Relaxed structures: Y8Ge5S

In Y8Ge5S, one Ge atom in 10 (site 2 of 2) was replaced by Al, As or Sb. All runs used one cell of 28 atoms, in which the atoms and the lattice relaxed.

Y8Ge5S (I-4), relaxed in HSE06:
{"group": "I-4", "cell": {"a": 8.731, "c": 8.86}, "sites": [["Ge", "2a", 0, 0, 0], ["Ge", "8g", 0.1262, 0.2496, 0.3789], ["S", "2d", 0, 0.5, 0.75], ["Y", "8g", 0.0638, 0.1892, 0.6946], ["Y", "8g", 0.0707, 0.3131, 0.0656]]}

Y8Ge5S (I-4), relaxed in HSEsol:
{"group": "I-4", "cell": {"a": 8.651, "c": 8.763}, "sites": [["Ge", "2a", 0, 0, 0], ["Ge", "8g", 0.1259, 0.2495, 0.3783], ["S", "2d", 0, 0.5, 0.75], ["Y", "8g", 0.0647, 0.1888, 0.6948], ["Y", "8g", 0.0707, 0.3142, 0.064]]}

Al substituting for Ge (site 2 of 2) in Y8Ge5S (I-4), 1 in 10, relaxed in r2SCAN:
28
Lattice="0.0101 8.7664 0.0136 8.756 0.0101 0.008 -0.0081 -0.0138 -8.8912" pbc="T T T"
Ge 8.755 8.751 -8.867
Y 8.146 2.758 -8.347
Y 0.598 5.991 -8.306
Ge 2.194 3.258 -7.796
Ge 6.55 5.48 -7.803
Y 4.932 2.709 -7.158
Y 3.812 6.024 -7.164
S 4.362 8.742 -6.805
Y 1.645 0.543 -6.174
Y 7.096 8.183 -6.178
Al 7.659 2.201 -5.502
Ge 1.111 6.561 -5.514
Y 1.656 3.759 -5.02
Y 7.117 5.063 -5.019
Ge 4.386 4.383 -4.433
Y 4.997 1.645 -3.824
Y 3.765 7.11 -3.839
Ge 2.192 1.093 -3.367
Ge 6.565 7.684 -3.355
Y 8.205 1.668 -2.657
Y 0.564 7.127 -2.723
S 0.02 4.403 -2.062
Y 2.734 3.818 -1.695
Y 6.039 4.944 -1.708
Ge 5.482 2.208 -1.067
Ge 3.278 6.564 -1.074
Y 2.744 0.6 -0.576
Y 6.012 8.165 -0.57

Al substituting for Ge (site 2 of 2) in Y8Ge5S (I-4), 1 in 10, relaxed in PBEsol:
28
Lattice="0.0067 8.6509 0.0162 8.6496 0.0067 0.0073 -0.0074 -0.0164 -8.7536" pbc="T T T"
Ge 8.644 8.634 -8.718
Y 8.032 2.738 -8.262
Y 0.603 5.893 -8.193
Ge 2.156 3.221 -7.667
Ge 6.473 5.384 -7.666
Y 4.875 2.68 -7.044
Y 3.754 5.945 -7.035
S 4.321 8.631 -6.585
Y 1.644 0.545 -6.099
Y 7.012 8.039 -6.09
Al 7.576 2.16 -5.439
Ge 1.094 6.48 -5.433
Y 1.62 3.711 -4.897
Y 7.071 4.99 -4.891
Ge 4.343 4.321 -4.364
Y 4.92 1.58 -3.812
Y 3.721 7.04 -3.816
Ge 2.146 1.074 -3.312
Ge 6.493 7.591 -3.289
Y 0.573 7.028 -2.664
Y 8.08 1.639 -2.61
S 0.009 4.338 -2.122
Y 2.694 3.756 -1.68
Y 5.956 4.892 -1.689
Ge 5.393 2.173 -1.063
Ge 3.248 6.481 -1.058
Y 2.723 0.605 -0.554
Y 5.917 8.049 -0.532

Al substituting for Ge (site 2 of 2) in Y8Ge5S (I-4), 1 in 10, relaxed in HSE06:
28
Lattice="0.0112 8.7627 0.0106 8.7458 0.0112 0.01 -0.0101 -0.0107 -8.9166" pbc="T T T"
Ge 8.743 8.753 -8.892
Y 8.136 2.765 -8.354
Y 0.595 5.99 -8.327
Ge 2.195 3.259 -7.821
Ge 6.536 5.487 -7.834
Y 4.915 2.701 -7.173
Y 3.812 6.035 -7.181
S 4.354 8.744 -6.936
Y 1.652 0.535 -6.194
Y 7.079 8.203 -6.206
Al 7.648 2.209 -5.505
Ge 1.109 6.558 -5.525
Y 1.659 3.749 -5.051
Y 7.095 5.078 -5.058
Ge 4.38 4.381 -4.447
Y 4.999 1.656 -3.812
Y 3.751 7.096 -3.83
Ge 2.192 1.087 -3.381
Ge 6.555 7.686 -3.377
Y 8.206 1.673 -2.658
Y 0.553 7.115 -2.726
S 0.025 4.4 -1.978
Y 2.725 3.82 -1.703
Y 6.047 4.935 -1.721
Ge 5.482 2.216 -1.064
Ge 3.272 6.554 -1.075
Y 2.745 0.597 -0.581
Y 6.002 8.162 -0.582

Al substituting for Ge (site 2 of 2) in Y8Ge5S (I-4), 1 in 10, relaxed in HSEsol:
28
Lattice="0.0106 8.6806 0.0127 8.6688 0.0106 0.0087 -0.0088 -0.0129 -8.8088" pbc="T T T"
Ge 8.666 8.669 -8.781
Y 8.057 2.744 -8.277
Y 0.598 5.927 -8.234
Ge 2.17 3.228 -7.723
Ge 6.484 5.426 -7.728
Y 4.877 2.68 -7.086
Y 3.774 5.973 -7.088
S 4.322 8.661 -6.776
Y 1.64 0.537 -6.127
Y 7.025 8.103 -6.13
Al 7.584 2.181 -5.452
Ge 1.102 6.498 -5.462
Y 1.638 3.717 -4.964
Y 7.055 5.023 -4.963
Ge 4.346 4.339 -4.393
Y 4.946 1.622 -3.792
Y 3.723 7.042 -3.806
Ge 2.166 1.078 -3.337
Ge 6.501 7.616 -3.326
Y 0.56 7.053 -2.689
Y 8.121 1.652 -2.626
S 0.019 4.357 -2.027
Y 2.702 3.779 -1.685
Y 5.983 4.898 -1.698
Ge 5.425 2.19 -1.058
Ge 3.246 6.497 -1.064
Y 2.724 0.599 -0.565
Y 5.943 8.083 -0.559

As substituting for Ge (site 2 of 2) in Y8Ge5S (I-4), 1 in 10, relaxed in r2SCAN:
28
Lattice="0.0579 8.777 0.0082 8.6694 0.058 0.0068 -0.0069 -0.0084 -8.8815" pbc="T T T"
Ge 8.655 0.065 -8.843
Y 8.053 2.796 -8.252
Y 0.667 6.052 -8.228
Ge 2.147 3.32 -7.788
Ge 6.566 5.494 -7.786
Y 4.869 2.743 -7.131
Y 3.842 6.083 -7.12
S 4.34 0.024 -6.918
Y 1.65 0.583 -6.151
Y 7.088 8.232 -6.135
As 7.542 2.201 -5.508
Ge 1.164 6.624 -5.493
Y 1.648 3.792 -4.983
Y 7.095 5.035 -4.983
Ge 4.372 4.409 -4.412
Y 4.955 1.681 -3.805
Y 3.763 7.141 -3.811
Ge 2.185 1.092 -3.366
Ge 6.535 7.748 -3.347
Y 8.133 1.702 -2.687
Y 0.586 7.099 -2.678
S 8.688 4.424 -2.532
Y 2.711 3.834 -1.697
Y 6.002 5.002 -1.701
Ge 5.461 2.261 -1.061
Ge 3.258 6.574 -1.057
Y 2.724 0.635 -0.564
Y 5.995 8.203 -0.535

As substituting for Ge (site 2 of 2) in Y8Ge5S (I-4), 1 in 10, relaxed in PBEsol:
28
Lattice="0.0307 8.6396 0.0059 8.5925 0.0307 0.0053 -0.0054 -0.006 -8.7274" pbc="T T T"
Ge 8.583 0.039 -8.711
Y 7.981 2.758 -8.158
Y 0.636 5.925 -8.146
Ge 2.141 3.261 -7.647
Ge 6.472 5.401 -7.645
Y 4.856 2.698 -7.009
Y 3.756 5.969 -7
S 4.298 0.014 -6.66
Y 1.625 0.579 -6.058
Y 7 8.086 -6.05
As 7.501 2.159 -5.428
Ge 1.105 6.505 -5.414
Y 1.589 3.72 -4.876
Y 7.037 4.936 -4.877
Ge 4.315 4.327 -4.352
Y 4.907 1.606 -3.8
Y 3.708 7.052 -3.8
Ge 2.15 1.074 -3.295
Ge 6.468 7.594 -3.287
Y 8.029 1.648 -2.651
Y 0.585 6.995 -2.632
S 8.602 4.331 -2.36
Y 2.684 3.758 -1.689
Y 5.933 4.913 -1.692
Ge 5.387 2.194 -1.06
Ge 3.232 6.475 -1.055
Y 2.724 0.623 -0.525
Y 5.9 8.048 -0.513

As substituting for Ge (site 2 of 2) in Y8Ge5S (I-4), 1 in 10, relaxed in HSE06:
28
Lattice="0.0852 8.7857 0.0209 8.6413 0.0852 0.0195 -0.0197 -0.0211 -8.9247" pbc="T T T"
Ge 8.611 0.086 -8.853
Y 8.015 2.813 -8.242
Y 0.685 6.065 -8.206
Ge 2.132 3.323 -7.815
Ge 6.56 5.503 -7.817
Y 4.829 2.719 -7.131
Y 3.857 6.093 -7.133
S 4.396 8.795 -7.067
Y 1.648 0.579 -6.177
Y 7.059 8.267 -6.139
As 7.49 2.203 -5.509
Ge 1.182 6.643 -5.489
Y 1.652 3.791 -4.999
Y 7.079 5.051 -5.009
Ge 4.364 4.429 -4.401
Y 4.957 1.717 -3.76
Y 3.762 7.157 -3.785
Ge 2.189 1.092 -3.385
Ge 6.53 7.779 -3.342
Y 8.13 1.733 -2.678
S 8.673 4.442 -2.676
Y 0.588 7.082 -2.66
Y 2.692 3.861 -1.692
Y 6.016 5.013 -1.701
Ge 5.46 2.291 -1.032
Ge 3.254 6.578 -1.039
Y 2.716 0.646 -0.571
Y 6 8.221 -0.518

As substituting for Ge (site 2 of 2) in Y8Ge5S (I-4), 1 in 10, relaxed in HSEsol:
28
Lattice="0.0643 8.6893 0.0218 8.5752 0.0644 0.0146 -0.0148 -0.022 -8.8066" pbc="T T T"
Ge 8.552 0.064 -8.756
Y 7.96 2.775 -8.175
Y 0.666 5.984 -8.132
Ge 2.124 3.281 -7.71
Ge 6.493 5.431 -7.71
Y 4.816 2.694 -7.045
Y 3.797 6.011 -7.042
S 4.341 8.695 -6.891
Y 1.625 0.572 -6.097
Y 6.994 8.157 -6.069
As 7.453 2.174 -5.452
Ge 1.145 6.554 -5.424
Y 1.618 3.737 -4.925
Y 7.027 4.985 -4.928
Ge 4.321 4.367 -4.359
Y 4.913 1.67 -3.751
Y 3.719 7.078 -3.769
Ge 2.165 1.075 -3.331
Ge 6.47 7.672 -3.3
Y 8.047 1.686 -2.654
Y 0.584 7.013 -2.624
S 8.595 4.373 -2.545
Y 2.673 3.802 -1.678
Y 5.948 4.951 -1.683
Ge 5.403 2.242 -1.034
Ge 3.227 6.507 -1.036
Y 2.709 0.635 -0.544
Y 5.93 8.112 -0.508

Sb substituting for Ge (site 2 of 2) in Y8Ge5S (I-4), 1 in 10, relaxed in r2SCAN:
28
Lattice="0.0659 8.8454 0.0388 8.6634 0.0659 0.0255 -0.0258 -0.0394 -8.967" pbc="T T T"
Ge 8.62 0.045 -8.889
Y 8.078 2.852 -8.45
Y 0.656 6.1 -8.258
Ge 2.145 3.348 -7.824
Ge 6.547 5.518 -7.838
Y 4.839 2.732 -7.198
Y 3.838 6.11 -7.152
S 4.372 8.839 -7.083
Y 1.662 0.542 -6.222
Y 7.023 8.213 -6.198
Sb 7.557 2.219 -5.542
Ge 1.154 6.645 -5.503
Y 1.67 3.8 -5.003
Y 7.062 5.171 -4.988
Ge 4.368 4.43 -4.395
Y 4.932 1.696 -3.762
Y 3.76 7.174 -3.8
Ge 2.186 1.044 -3.411
Ge 6.528 7.817 -3.342
Y 0.575 7.12 -2.672
Y 8.166 1.689 -2.593
S 8.676 4.436 -2.445
Y 2.697 3.849 -1.662
Y 5.981 5.047 -1.67
Ge 5.457 2.292 -1.046
Ge 3.243 6.609 -1.038
Y 2.709 0.632 -0.585
Y 5.996 8.279 -0.529

Sb substituting for Ge (site 2 of 2) in Y8Ge5S (I-4), 1 in 10, relaxed in PBEsol:
28
Lattice="0.0472 8.7036 0.0295 8.5932 0.0471 0.0212 -0.0216 -0.0301 -8.8088" pbc="T T T"
Ge 8.559 0.035 -8.757
Y 7.995 2.816 -8.33
Y 0.635 5.969 -8.176
Ge 2.128 3.284 -7.694
Ge 6.467 5.424 -7.691
Y 4.821 2.697 -7.071
Y 3.762 6.009 -7.035
S 4.327 8.698 -6.86
Y 1.648 0.541 -6.125
Y 6.965 8.07 -6.115
Sb 7.516 2.179 -5.461
Ge 1.116 6.533 -5.427
Y 1.632 3.738 -4.899
Y 7.031 5.073 -4.875
Ge 4.333 4.355 -4.35
Y 4.886 1.629 -3.759
Y 3.713 7.08 -3.784
Ge 2.146 1.041 -3.335
Ge 6.47 7.677 -3.292
Y 8.055 1.648 -2.564
Y 0.585 7.024 -2.626
S 8.604 4.36 -2.309
Y 2.68 3.783 -1.664
Y 5.931 4.96 -1.664
Ge 5.385 2.233 -1.047
Ge 3.23 6.511 -1.037
Y 2.716 0.624 -0.542
Y 5.909 8.128 -0.508

Sb substituting for Ge (site 2 of 2) in Y8Ge5S (I-4), 1 in 10, relaxed in HSE06:
28
Lattice="0.0869 8.848 0.0592 8.6361 0.0867 0.0414 -0.042 -0.0599 -9.0038" pbc="T T T"
Ge 8.57 0.057 -8.888
Y 8.046 2.868 -8.453
Y 0.669 6.113 -8.225
Ge 6.536 5.52 -7.851
Ge 2.134 3.345 -7.839
Y 4.806 2.696 -7.191
Y 3.844 6.097 -7.15
S 4.356 8.82 -7.208
Y 1.655 0.527 -6.246
Y 6.967 8.238 -6.195
Sb 7.519 2.215 -5.541
Ge 1.158 6.647 -5.483
Y 1.664 3.781 -5.008
Y 7.046 5.176 -4.995
Ge 4.353 4.44 -4.38
Y 3.756 7.187 -3.772
Y 4.933 1.719 -3.716
Ge 2.19 1.042 -3.43
Ge 6.523 7.831 -3.326
Y 8.163 1.706 -2.581
Y 0.568 7.089 -2.643
S 8.653 4.431 -2.541
Y 2.675 3.859 -1.651
Y 5.974 5.056 -1.658
Ge 5.455 2.317 -1.015
Ge 3.236 6.603 -1.014
Y 2.698 0.633 -0.597
Y 6 8.291 -0.509

Sb substituting for Ge (site 2 of 2) in Y8Ge5S (I-4), 1 in 10, relaxed in HSEsol:
28
Lattice="0.0736 8.7529 0.0571 8.5712 0.0735 0.0386 -0.0392 -0.0579 -8.8919" pbc="T T T"
Ge 8.511 0.044 -8.793
Y 7.979 2.834 -8.373
Y 0.654 6.032 -8.149
Ge 2.115 3.301 -7.745
Ge 6.474 5.45 -7.749
Y 4.78 2.673 -7.104
Y 3.792 6.026 -7.067
S 4.316 8.721 -7.057
Y 1.638 0.527 -6.172
Y 6.922 8.133 -6.122
Sb 7.471 2.187 -5.484
Ge 1.135 6.569 -5.423
Y 1.641 3.737 -4.939
Y 7.001 5.111 -4.921
Ge 4.319 4.386 -4.342
Y 3.717 7.11 -3.752
Y 4.89 1.683 -3.701
Ge 2.163 1.031 -3.38
Ge 6.465 7.736 -3.286
Y 8.078 1.671 -2.558
Y 0.569 7.024 -2.608
S 8.582 4.374 -2.453
Y 2.66 3.813 -1.639
Y 5.923 4.998 -1.644
Ge 5.397 2.276 -1.013
Ge 3.214 6.537 -1.01
Y 2.691 0.63 -0.574
Y 5.934 8.188 -0.494
